Relaxed structures from a DFT study of interstitial H in amorphous In-Ga-Zn oxide (In:Ga:Zn = 1:2:1)

They can include metastable forms and reference structures, such as a clean host or a free molecule. Learned potentials proposed many of the starting structures, and made any amorphous part.

A periodic cell (Ga36HIn18O99Zn18, charge +1), relaxed in r2SCAN:
172
Lattice="13.0268 0 0 0 13.0268 0 0 0 13.0268" pbc="T T T"
O 12.864 3.746 0.098
O 8.515 12.958 0.108
Ga 3.575 7.967 0.156
Ga 1.471 2.876 0.365
Ga 10.381 8.116 0.369
H 2.119 9.887 0.361
O 8.137 5.469 0.548
O 7.025 2.566 0.6
O 4.927 9.044 0.643
O 10.238 9.986 0.621
Ga 8.632 1.606 0.706
O 12.406 8.488 0.709
Ga 12.026 10.354 0.719
Ga 11.302 3.175 0.957
Zn 8.793 11.273 1.034
O 0.39 11.591 0.996
Ga 1.454 5.932 1.192
Ga 0.054 0.431 1.332
O 1.715 1.302 1.28
O 2.257 4.272 1.397
O 4.282 2.385 1.482
O 3.025 6.915 1.61
O 7.403 9.975 1.717
O 11.747 1.644 1.845
Ga 9.146 5.641 2.032
O 10.635 4.542 2.073
O 9.726 7.445 2.05
In 3.422 0.495 2.42
Ga 3.79 4.003 2.383
O 5.545 4.564 2.401
Zn 5.732 9.074 2.429
O 0.251 6.198 2.494
O 8.538 1.742 2.561
In 6.401 2.322 2.617
O 6.966 7.554 2.743
Zn 12.687 8.113 2.739
Ga 8.42 8.688 2.692
O 2.988 11.511 2.711
O 9.735 12.007 2.696
O 12.037 10.088 2.751
O 5.548 0.341 2.859
In 0.933 11.031 3.038
O 1.397 8.956 3.135
Ga 2.783 7.795 3.233
Ga 6.471 5.891 3.29
O 0.292 0.057 3.387
O 4.262 8.76 3.55
O 8.192 5.178 3.624
Ga 9.208 0.443 3.67
In 11.806 5.245 3.652
Ga 10.591 10.706 3.659
Zn 12.053 1.566 3.753
O 9.234 9.515 4.135
O 3.188 3.924 4.17
O 12.505 3.391 4.261
O 3.088 1.008 4.377
Ga 6.043 12.544 4.421
In 3.459 10.379 4.535
O 12.055 7.145 4.57
O 6.076 2.682 4.657
O 2.413 6.777 4.724
O 7.772 0.135 4.792
O 10.655 0.731 4.775
O 5.536 6.262 4.78
O 5.509 10.848 4.755
Zn 1.354 3.726 4.872
Zn 4.236 2.333 5.13
O 1.571 11.114 5.125
Zn 3.809 5.472 5.168
In 1.401 0.219 5.319
Ga 8.627 4.602 5.393
O 11.225 10.981 5.404
O 10.452 5.039 5.495
Ga 0.715 6.975 5.464
O 8.602 2.816 5.734
Ga 7.139 1.635 5.833
O 1.025 2.201 6.03
O 5.596 0.365 6.063
Zn 11.797 3.525 6.128
O 0.591 5.201 6.059
Zn 10.856 6.926 6.133
O 3.698 9.203 6.412
In 9.534 10.14 6.355
Ga 11.171 12.956 6.384
Ga 6.116 6.453 6.504
O 0.569 8.435 6.498
In 5.852 9.888 6.603
In 0.115 10.434 6.628
O 7.596 5.396 6.759
O 9.53 8.165 6.842
O 12.944 12.572 6.823
O 7.658 10.857 6.945
O 4.413 5.762 7.049
O 4.027 2.376 7.101
O 11.19 1.736 7.181
Zn 3.242 7.373 7.228
O 2.629 0.19 7.276
Ga 4.439 0.499 7.444
O 6.277 8.028 7.402
Ga 2.141 2.162 7.481
Zn 9.336 2.302 7.473
O 9.939 12.083 7.473
O 7.694 1.139 7.657
Ga 8.175 12.368 7.914
O 12.257 3.972 8.029
Ga 0.811 5.035 8.019
O 1.622 6.7 8.133
O 11.453 6.776 8.121
O 2.234 3.855 8.193
Zn 4.312 4.155 8.242
O 11.857 9.69 8.206
Ga 3.289 9.889 8.159
O 4.838 10.916 8.177
O 1.636 10.575 8.264
Zn 0.029 8.065 8.441
Ga 12.288 2.192 8.629
Ga 9.96 7.864 8.609
O 9.274 3.716 8.737
O 0.982 1.646 8.932
O 6.049 3.514 8.927
Zn 10.758 5.08 8.86
In 1.377 12.551 8.869
In 7.552 4.98 8.968
O 3.669 8.28 9.057
O 4.9 0.433 9.2
Zn 5.626 7.974 9.325
O 9.027 6.506 9.465
O 7.58 12.117 9.63
In 6.503 1.68 9.723
Zn 5.977 11.035 9.723
O 9.727 9.292 9.78
O 3.604 5.013 9.982
O 6.223 6.279 10.016
In 11.436 10.59 10.011
O 12.715 12.27 10.001
O 11.309 1.884 10.14
O 0.777 5.047 10.101
In 2.289 6.795 10.181
Zn 2.15 3.663 10.256
O 0.556 7.992 10.389
O 6.555 9.231 10.506
O 8.213 1.381 10.812
In 9.6 2.944 10.777
O 10.797 4.687 10.788
O 2.396 12.523 10.784
Ga 4.145 12.986 10.916
Ga 8.366 9.238 10.997
O 10.296 12.17 10.966
Ga 11.664 0.367 11.069
Ga 4.92 5.601 11.074
O 7.968 4.339 11.17
Ga 8.504 12.548 11.275
O 5.115 11.531 11.433
O 5.073 1.432 11.563
In 9.209 6.059 11.578
In 12.514 5.387 11.704
O 3.854 7.014 11.688
O 12.634 10.248 11.835
Zn 0.85 11.943 11.845
O 2.629 2.897 11.964
O 8.056 10.783 11.999
Ga 0.427 8.462 12.155
O 8.78 8.001 12.27
O 5.29 4.364 12.405
O 12.799 0.546 12.466
O 1.063 6.551 12.549
Ga 4.387 2.719 12.619
O 11 6.594 12.55
In 6.161 10.173 12.575
Ga 7.105 4.183 12.811
O 2.145 9.141 12.773
O 9.91 2.662 12.907

A periodic cell (Ga36HIn18O99Zn18, charge +1), relaxed in HSE06:
172
Lattice="13.0268 0 0 0 13.0268 0 0 0 13.0268" pbc="T T T"
O 12.865 3.744 0.105
Ga 3.571 7.966 0.148
O 8.524 12.957 0.089
Ga 1.476 2.888 0.382
Ga 10.378 8.116 0.362
H 2.107 9.865 0.393
O 8.153 5.457 0.549
O 7.029 2.569 0.602
O 4.936 9.034 0.609
O 10.248 9.982 0.608
Ga 8.628 1.598 0.698
O 12.405 8.486 0.711
Ga 12.031 10.346 0.722
Ga 11.301 3.174 0.959
Zn 8.793 11.266 1.024
O 0.377 11.596 1.01
Ga 1.456 5.936 1.206
Ga 0.059 0.433 1.326
O 1.716 1.306 1.282
O 2.261 4.279 1.413
O 4.28 2.385 1.48
O 3.016 6.935 1.609
O 7.402 9.964 1.707
O 11.76 1.649 1.841
Ga 9.15 5.641 2.035
O 9.717 7.445 2.037
O 10.644 4.55 2.075
In 3.405 0.491 2.43
Ga 3.796 3.995 2.391
O 5.541 4.567 2.397
Zn 5.723 9.049 2.399
O 8.521 1.713 2.549
O 0.249 6.193 2.501
In 6.394 2.292 2.603
O 6.961 7.543 2.733
Zn 12.694 8.114 2.741
Ga 8.409 8.681 2.681
O 2.969 11.52 2.721
O 9.717 11.986 2.704
O 12.035 10.092 2.751
O 5.525 0.333 2.855
In 0.922 11.042 3.046
O 1.394 8.973 3.127
Ga 2.774 7.814 3.23
Ga 6.473 5.883 3.285
O 0.303 0.064 3.398
O 4.249 8.784 3.534
O 8.197 5.19 3.627
Ga 9.195 0.424 3.666
In 11.812 5.242 3.654
Ga 10.585 10.689 3.656
Zn 12.05 1.564 3.751
O 9.226 9.5 4.124
O 3.193 3.927 4.173
O 12.498 3.398 4.27
O 3.086 0.999 4.38
Ga 6.017 12.559 4.428
In 3.449 10.385 4.536
O 6.073 2.662 4.627
O 12.065 7.125 4.578
O 2.407 6.791 4.714
O 7.751 0.138 4.78
O 10.644 0.722 4.761
O 5.549 6.259 4.777
O 5.474 10.875 4.786
Zn 1.352 3.721 4.879
Zn 4.233 2.331 5.13
O 1.569 11.111 5.127
Zn 3.809 5.495 5.15
In 1.406 0.211 5.324
Ga 8.625 4.614 5.397
O 11.208 10.957 5.4
O 10.446 5.046 5.495
Ga 0.719 6.972 5.478
O 8.583 2.833 5.743
Ga 7.138 1.638 5.82
O 1.038 2.19 6.022
O 5.583 0.393 6.062
Zn 11.785 3.54 6.133
O 0.611 5.2 6.072
Zn 10.86 6.934 6.141
In 9.507 10.143 6.327
O 3.695 9.21 6.414
Ga 11.164 12.953 6.37
Ga 6.117 6.455 6.5
O 0.549 8.435 6.501
In 5.84 9.897 6.606
In 0.115 10.433 6.642
O 7.595 5.405 6.766
O 12.934 12.562 6.795
O 9.55 8.19 6.857
O 7.648 10.859 6.926
O 4.415 5.764 7.036
O 4.012 2.391 7.103
O 11.177 1.739 7.171
Zn 3.255 7.374 7.243
O 2.635 0.201 7.294
Ga 4.439 0.534 7.449
O 6.264 8.035 7.383
O 9.925 12.081 7.436
Ga 2.125 2.156 7.487
Zn 9.319 2.304 7.478
O 7.69 1.131 7.644
Ga 8.173 12.367 7.9
O 12.26 3.971 8.035
Ga 0.819 5.027 8.029
O 1.623 6.695 8.136
O 11.447 6.779 8.133
O 2.224 3.834 8.227
Zn 4.311 4.162 8.239
O 11.892 9.701 8.24
Ga 3.296 9.888 8.159
O 4.851 10.889 8.195
O 1.655 10.595 8.251
Zn 0.029 8.062 8.453
Ga 12.269 2.186 8.619
Ga 9.962 7.865 8.618
O 9.272 3.714 8.751
O 0.951 1.62 8.909
O 6.059 3.519 8.931
Zn 10.764 5.079 8.88
In 1.386 12.548 8.879
In 7.56 4.979 8.975
O 3.671 8.28 9.057
O 4.928 0.432 9.194
Zn 5.64 7.976 9.317
O 9.034 6.5 9.47
O 7.613 12.097 9.619
In 6.501 1.698 9.731
Zn 5.999 11.039 9.728
O 9.748 9.279 9.803
O 3.608 5.027 9.976
O 6.22 6.272 10.005
In 11.451 10.582 10.032
O 12.731 12.258 10.01
O 11.298 1.872 10.133
O 0.776 5.064 10.115
In 2.295 6.802 10.172
Zn 2.156 3.692 10.281
O 0.587 7.998 10.403
O 6.567 9.228 10.51
O 8.213 1.38 10.792
In 9.601 2.941 10.783
O 10.803 4.675 10.808
O 2.411 12.528 10.778
Ga 4.159 12.988 10.908
Ga 8.376 9.236 11.005
O 10.31 12.167 10.957
Ga 11.676 0.363 11.059
Ga 4.921 5.606 11.071
O 7.982 4.344 11.179
Ga 8.519 12.544 11.26
O 5.131 11.544 11.435
O 5.06 1.449 11.547
In 9.22 6.058 11.576
In 12.517 5.382 11.716
O 3.841 7.002 11.689
O 12.642 10.241 11.843
Zn 0.857 11.942 11.843
O 2.631 2.914 11.984
O 8.05 10.78 11.996
Ga 0.432 8.453 12.165
O 8.781 7.99 12.265
O 5.302 4.363 12.392
O 12.799 0.534 12.463
O 11.01 6.62 12.511
Ga 4.389 2.725 12.622
O 1.048 6.544 12.569
In 6.16 10.173 12.556
Ga 7.111 4.186 12.812
O 2.145 9.145 12.781
O 9.91 2.655 12.912

A periodic cell (Ga36HIn18O99Zn18, charge -1), relaxed in r2SCAN:
172
Lattice="13.0268 0 0 0 13.0268 0 0 0 13.0268" pbc="T T T"
O 12.775 3.78 0.123
O 8.484 12.961 0.101
Ga 1.269 2.636 0.204
O 4.849 9.248 0.405
O 8.1 5.446 0.546
Ga 10.402 8.022 0.453
O 6.983 2.586 0.578
Ga 8.567 1.617 0.705
O 12.363 8.389 0.812
Ga 11.958 10.261 0.75
O 10.168 9.866 0.925
O 0.242 11.617 0.866
Ga 11.268 3.135 0.979
Zn 8.846 11.308 1.05
Ga 1.482 5.772 1.244
O 2.139 4.048 1.256
Ga 0.048 0.414 1.376
O 1.734 1.227 1.351
O 4.276 2.467 1.5
O 7.348 10.005 1.652
O 11.692 1.606 1.898
Ga 9.106 5.589 2.043
O 10.564 4.46 2.142
O 9.656 7.384 2.101
O 3.109 6.215 2.151
Zn 5.557 8.894 2.151
Ga 3.672 4.279 2.32
In 3.416 0.549 2.436
O 5.54 4.554 2.442
O 8.465 1.748 2.556
In 6.294 2.403 2.597
O 0.264 6.096 2.553
O 6.907 7.56 2.639
Ga 8.37 8.712 2.625
O 2.998 11.528 2.716
O 9.758 12.033 2.697
Zn 12.754 8.034 2.764
O 12.114 10.075 2.787
O 5.526 0.371 2.857
In 0.997 10.963 2.943
O 1.48 8.831 3.125
Ga 6.434 5.918 3.282
Ga 2.828 7.606 3.314
O 0.274 13.013 3.391
O 4.263 8.687 3.494
Ga 10.611 10.688 3.615
Ga 9.183 0.466 3.654
O 8.15 5.207 3.654
In 11.782 5.205 3.663
Zn 12.06 1.523 3.78
O 9.204 9.534 4.073
O 3.149 3.925 4.165
O 12.481 3.349 4.296
O 3.111 0.949 4.435
Ga 6.012 12.559 4.413
In 3.469 10.317 4.477
O 12.06 7.114 4.587
O 6.051 2.678 4.681
O 5.489 10.863 4.748
O 7.756 0.132 4.78
O 10.618 0.742 4.78
O 5.526 6.283 4.796
Zn 1.336 3.683 4.873
O 2.481 6.874 5.034
Zn 4.201 2.358 5.122
O 1.564 11.051 5.094
Zn 3.83 5.4 5.192
In 1.411 0.151 5.322
Ga 8.596 4.611 5.406
O 11.205 10.97 5.376
O 10.428 5.034 5.509
Ga 0.684 6.946 5.55
O 8.585 2.824 5.74
Ga 7.128 1.629 5.829
O 1.044 2.148 6.037
O 5.612 0.347 6.086
Zn 11.766 3.516 6.141
O 0.548 5.148 6.07
Zn 10.84 6.93 6.124
In 9.501 10.151 6.292
Ga 11.167 12.926 6.349
O 3.717 9.266 6.398
Ga 6.104 6.461 6.525
O 0.453 8.422 6.554
In 5.845 9.913 6.598
In 0.152 10.445 6.67
O 7.599 5.42 6.785
O 9.53 8.185 6.825
O 12.936 12.561 6.803
O 7.652 10.885 6.895
O 4.019 2.375 7.112
O 4.424 5.734 7.066
Zn 3.18 7.358 7.107
O 11.176 1.714 7.176
O 2.664 0.156 7.364
O 6.298 8.046 7.4
Ga 4.472 0.528 7.47
Ga 2.138 2.101 7.501
Zn 9.327 2.303 7.474
O 9.956 12.066 7.452
O 7.707 1.133 7.654
Ga 8.2 12.37 7.898
O 12.244 3.929 8.046
Ga 0.795 4.983 8.034
O 1.566 6.659 8.107
O 11.395 6.767 8.117
O 2.217 3.799 8.231
Ga 3.339 9.858 8.188
Zn 4.294 4.168 8.282
O 11.933 9.779 8.291
O 1.694 10.579 8.313
O 4.905 10.85 8.27
Zn 12.984 8.061 8.501
Ga 12.283 2.137 8.619
Ga 9.903 7.852 8.6
O 9.269 3.707 8.753
O 0.965 1.556 8.942
O 6.063 3.534 8.865
Zn 10.752 5.065 8.859
O 3.66 8.175 8.937
In 7.533 5.002 9.012
In 1.523 12.514 9.063
O 5.016 0.422 9.206
Zn 5.636 8.015 9.324
O 8.986 6.517 9.499
O 7.769 12.007 9.622
O 9.724 9.3 9.728
In 6.527 1.766 9.766
Zn 6.074 11.061 9.784
O 3.593 5.01 10.033
O 0.758 4.995 10.125
O 6.187 6.313 10.073
In 2.23 6.755 10.142
In 11.425 10.621 10.089
O 11.379 1.805 10.159
Zn 2.153 3.642 10.279
O 0.425 7.823 10.432
O 13.006 12.114 10.405
O 6.606 9.246 10.53
O 8.259 1.36 10.771
In 9.661 2.905 10.782
O 10.8 4.687 10.776
H 4.021 9.877 10.854
O 2.611 12.428 10.903
Ga 4.305 0.03 10.977
Ga 8.405 9.199 10.985
Ga 4.827 5.76 11.149
O 10.475 12.286 11.073
Ga 11.949 0.409 11.224
O 7.955 4.299 11.164
Ga 8.62 12.547 11.259
O 5.068 1.64 11.502
O 5.571 11.873 11.535
In 9.213 6.007 11.616
In 12.517 5.392 11.748
O 3.699 7.158 11.664
O 2.56 2.759 11.909
O 12.297 9.964 11.89
Zn 1.205 11.301 11.939
O 8.281 10.759 11.988
Ga 3.623 8.985 12.069
Ga 0.421 8.377 12.221
O 8.876 7.977 12.257
O 5.214 4.467 12.441
O 1.89 9.507 12.489
O 12.927 1.074 12.592
Ga 4.286 2.805 12.662
O 10.954 6.425 12.719
O 1.052 6.534 12.664
In 6.359 10.359 12.687
Ga 7.032 4.199 12.783
O 9.872 2.651 12.917

A periodic cell (Ga36HIn18O99Zn18, charge -1), relaxed in HSE06:
172
Lattice="13.0268 0 0 0 13.0268 0 0 0 13.0268" pbc="T T T"
O 12.777 3.774 0.124
O 8.5 12.965 0.08
Ga 1.276 2.642 0.219
Ga 10.403 8.028 0.443
O 4.866 9.234 0.385
O 8.114 5.439 0.548
O 6.986 2.594 0.578
Ga 8.562 1.613 0.697
O 12.365 8.39 0.81
Ga 11.973 10.256 0.751
O 10.185 9.872 0.892
O 0.242 11.62 0.882
Ga 11.268 3.136 0.98
Zn 8.848 11.303 1.036
O 1.74 1.223 1.348
O 2.133 4.049 1.278
Ga 1.475 5.769 1.261
Ga 0.053 0.417 1.375
O 4.273 2.469 1.5
O 7.35 9.995 1.629
O 11.707 1.615 1.896
Ga 9.112 5.594 2.044
O 10.576 4.475 2.143
O 9.646 7.391 2.083
Zn 5.541 8.873 2.137
O 3.093 6.218 2.169
Ga 3.669 4.279 2.332
In 3.4 0.539 2.444
O 5.533 4.553 2.442
O 8.446 1.724 2.544
In 6.279 2.386 2.582
O 0.25 6.092 2.557
O 6.896 7.553 2.631
Ga 8.353 8.705 2.611
O 2.976 11.53 2.727
O 9.737 12.018 2.698
Zn 12.754 8.032 2.765
O 12.107 10.081 2.785
O 5.501 0.365 2.851
In 0.983 10.967 2.959
O 1.468 8.84 3.126
Ga 6.435 5.911 3.278
Ga 2.81 7.617 3.318
O 0.281 13.02 3.394
O 4.241 8.702 3.482
Ga 9.165 0.451 3.646
Ga 10.597 10.676 3.607
O 8.154 5.219 3.654
In 11.786 5.2 3.674
Zn 12.049 1.524 3.779
O 9.188 9.521 4.056
O 3.151 3.931 4.173
O 12.473 3.354 4.309
O 3.105 0.939 4.434
Ga 5.987 12.573 4.416
In 3.462 10.322 4.477
O 12.07 7.096 4.602
O 6.045 2.655 4.654
O 7.735 0.132 4.767
O 10.6 0.738 4.765
O 5.538 6.281 4.793
O 5.465 10.882 4.765
Zn 1.332 3.681 4.885
O 2.473 6.887 5.036
Zn 4.194 2.354 5.119
O 1.567 11.051 5.099
Zn 3.829 5.424 5.181
In 1.409 0.146 5.318
Ga 8.592 4.621 5.408
O 11.172 10.958 5.364
O 10.42 5.039 5.511
Ga 0.685 6.946 5.575
O 8.564 2.84 5.747
Ga 7.126 1.628 5.816
O 1.059 2.136 6.03
O 5.597 0.365 6.086
O 0.559 5.147 6.084
Zn 10.839 6.935 6.133
Zn 11.751 3.521 6.15
In 9.476 10.152 6.267
Ga 11.152 12.916 6.327
O 3.717 9.279 6.398
Ga 6.106 6.463 6.522
O 0.443 8.429 6.563
In 5.836 9.923 6.598
In 0.167 10.45 6.692
O 7.597 5.426 6.79
O 9.545 8.208 6.839
O 12.92 12.552 6.753
O 7.644 10.884 6.883
O 4.009 2.389 7.111
O 4.429 5.736 7.058
Zn 3.188 7.361 7.114
O 11.161 1.712 7.169
O 2.673 0.17 7.391
O 6.287 8.055 7.378
O 9.942 12.062 7.423
Ga 4.475 0.558 7.478
Ga 2.124 2.091 7.507
Zn 9.309 2.304 7.478
O 7.704 1.123 7.635
Ga 8.198 12.368 7.886
Ga 0.801 4.97 8.043
O 12.246 3.923 8.053
O 1.566 6.649 8.104
O 11.389 6.772 8.128
Ga 3.348 9.864 8.186
O 2.205 3.775 8.258
Zn 4.298 4.169 8.276
O 11.972 9.8 8.321
O 1.718 10.609 8.305
O 4.921 10.834 8.28
Zn 12.98 8.061 8.513
Ga 12.263 2.126 8.612
Ga 9.901 7.851 8.608
O 9.269 3.706 8.765
O 0.934 1.528 8.922
O 6.073 3.534 8.883
Zn 10.759 5.062 8.876
O 3.658 8.182 8.933
In 7.541 4.998 9.019
In 1.546 12.518 9.09
O 5.03 0.433 9.209
Zn 5.646 8.016 9.313
O 8.99 6.511 9.503
O 7.785 12.009 9.613
O 9.752 9.287 9.749
In 6.523 1.776 9.784
Zn 6.098 11.053 9.789
O 3.595 5.018 10.021
O 0.756 5.01 10.136
O 6.18 6.304 10.053
In 2.238 6.76 10.126
In 11.448 10.617 10.108
O 11.372 1.801 10.161
Zn 2.156 3.666 10.3
O 0.46 7.832 10.441
O 13.022 12.118 10.415
O 6.626 9.239 10.527
O 8.263 1.365 10.755
In 9.664 2.906 10.788
O 10.805 4.68 10.792
H 4.038 9.862 10.849
O 2.628 12.432 10.912
Ga 4.322 0.023 10.977
Ga 8.421 9.199 10.989
Ga 4.83 5.757 11.137
O 10.489 12.282 11.058
Ga 11.959 0.41 11.22
O 7.969 4.31 11.172
Ga 8.637 12.548 11.245
O 5.066 1.635 11.508
O 5.571 11.858 11.538
In 9.224 6.008 11.614
O 3.697 7.148 11.649
In 12.521 5.384 11.759
O 2.565 2.777 11.928
O 12.33 9.969 11.895
O 8.275 10.761 11.978
Zn 1.211 11.29 11.951
Ga 3.63 8.97 12.066
Ga 0.438 8.369 12.23
O 8.876 7.969 12.252
O 5.225 4.463 12.425
O 1.907 9.497 12.495
O 12.923 1.073 12.596
Ga 4.294 2.806 12.667
O 10.964 6.449 12.685
O 1.041 6.525 12.684
In 6.364 10.347 12.674
Ga 7.039 4.205 12.784
O 9.871 2.65 12.923

A periodic cell (Ga36In18O99Zn18), relaxed in r2SCAN:
171
Lattice="13.0268 0 0 0 13.0268 0 0 0 13.0268" pbc="T T T"
O 12.805 3.789 0.104
O 8.454 12.959 0.122
Ga 1.3 2.641 0.193
Ga 10.4 8.053 0.427
O 4.896 9.164 0.547
O 7.005 2.581 0.598
O 8.118 5.458 0.552
Ga 8.59 1.612 0.729
Ga 11.993 10.291 0.74
O 12.384 8.424 0.774
O 10.2 9.908 0.823
O 0.295 11.621 0.868
Ga 11.296 3.141 0.968
Zn 8.854 11.314 1.063
Ga 1.473 5.761 1.241
O 1.764 1.227 1.331
O 2.156 4.051 1.259
Ga 0.076 0.424 1.37
O 4.295 2.462 1.518
O 7.363 9.994 1.672
O 11.727 1.62 1.894
Ga 9.122 5.597 2.048
O 10.591 4.482 2.115
O 3.122 6.266 2.081
O 9.695 7.397 2.084
Ga 3.695 4.284 2.308
In 3.434 0.545 2.442
O 5.556 4.567 2.435
Zn 5.666 9.001 2.35
O 0.256 6.108 2.534
O 8.486 1.747 2.579
In 6.311 2.394 2.612
O 6.953 7.572 2.72
Zn 12.753 8.042 2.746
Ga 8.419 8.699 2.659
O 3.02 11.522 2.729
O 9.766 12.031 2.708
O 12.114 10.084 2.774
O 5.544 0.358 2.87
In 1.01 10.97 2.943
O 1.491 8.839 3.049
Ga 6.453 5.913 3.301
Ga 2.827 7.612 3.301
O 0.289 13.017 3.385
O 4.254 8.697 3.526
Ga 10.636 10.709 3.641
Ga 9.193 0.462 3.677
O 8.171 5.198 3.657
In 11.786 5.209 3.663
Zn 12.065 1.527 3.78
O 9.238 9.541 4.088
O 3.159 3.947 4.153
O 12.487 3.357 4.294
O 3.117 0.956 4.434
Ga 6.024 12.55 4.428
In 3.466 10.327 4.505
O 12.062 7.121 4.578
O 6.056 2.672 4.69
O 5.508 10.839 4.748
O 7.768 0.122 4.803
O 10.639 0.73 4.793
O 5.53 6.278 4.806
Zn 1.344 3.688 4.859
O 2.471 6.878 5.002
Zn 4.201 2.369 5.116
O 1.558 11.049 5.095
Zn 3.823 5.419 5.2
In 1.414 0.158 5.321
Ga 8.607 4.603 5.414
O 11.222 10.977 5.403
O 10.435 5.038 5.514
Ga 0.684 6.948 5.54
Ga 7.129 1.623 5.843
O 8.589 2.816 5.751
O 1.047 2.158 6.028
O 5.62 0.325 6.104
Zn 11.785 3.529 6.146
O 0.562 5.156 6.071
Zn 10.842 6.937 6.125
In 9.521 10.158 6.329
O 3.713 9.243 6.422
Ga 11.175 12.949 6.385
Ga 6.111 6.459 6.533
O 0.453 8.421 6.548
In 5.854 9.908 6.613
In 0.13 10.44 6.657
O 7.595 5.404 6.792
O 9.527 8.187 6.834
O 12.948 12.565 6.83
O 7.661 10.873 6.939
O 4.032 2.372 7.109
O 4.42 5.756 7.081
Zn 3.193 7.377 7.133
O 11.186 1.729 7.19
O 2.655 0.163 7.338
O 6.284 8.042 7.42
Ga 4.464 0.519 7.472
Ga 2.145 2.12 7.489
Zn 9.331 2.302 7.485
O 9.953 12.081 7.483
O 7.699 1.139 7.676
Ga 8.189 12.375 7.923
O 12.258 3.951 8.05
Ga 0.816 4.999 8.028
O 1.596 6.679 8.108
O 11.404 6.774 8.12
O 2.238 3.818 8.215
Ga 3.316 9.88 8.182
Zn 4.305 4.16 8.268
O 11.898 9.764 8.277
O 1.664 10.574 8.296
O 4.887 10.865 8.258
Zn 12.986 8.065 8.489
Ga 12.291 2.165 8.634
Ga 9.915 7.861 8.608
O 9.278 3.711 8.757
O 0.98 1.597 8.941
O 6.044 3.525 8.94
Zn 10.759 5.072 8.865
In 7.547 4.983 9.01
O 3.653 8.254 9.05
In 1.456 12.529 8.989
O 4.961 0.421 9.227
Zn 5.629 7.991 9.336
O 8.992 6.523 9.498
O 7.696 12.059 9.654
In 6.514 1.721 9.778
O 9.719 9.309 9.752
Zn 6.057 11.027 9.777
O 3.59 5.03 10.021
O 0.785 5.004 10.118
O 6.205 6.296 10.062
In 2.252 6.774 10.142
In 11.417 10.646 10.069
O 11.365 1.823 10.159
Zn 2.165 3.635 10.269
O 12.926 12.172 10.3
O 0.427 7.815 10.421
O 6.571 9.222 10.569
O 8.254 1.37 10.796
In 9.656 2.916 10.792
O 10.81 4.689 10.784
O 2.526 12.383 10.854
Ga 8.39 9.199 10.995
Ga 4.231 12.991 10.971
Ga 4.883 5.662 11.122
O 10.458 12.278 11.11
Ga 11.924 0.427 11.219
O 7.972 4.312 11.177
Ga 8.617 12.563 11.283
O 5.26 11.578 11.506
O 5.092 1.486 11.586
In 9.223 6.023 11.607
In 12.538 5.402 11.725
O 3.784 7.1 11.68
O 2.6 2.749 11.899
O 12.447 10.06 11.86
Zn 1.166 11.334 11.9
O 8.227 10.771 11.984
Ga 0.41 8.38 12.191
O 8.838 7.982 12.277
O 5.245 4.394 12.422
O 1.974 9.442 12.44
O 12.94 1.056 12.578
O 10.992 6.505 12.638
Ga 3.511 8.575 12.648
Ga 4.323 2.732 12.672
O 1.099 6.554 12.653
In 6.341 10.296 12.695
Ga 7.068 4.189 12.803
O 9.892 2.636 12.924
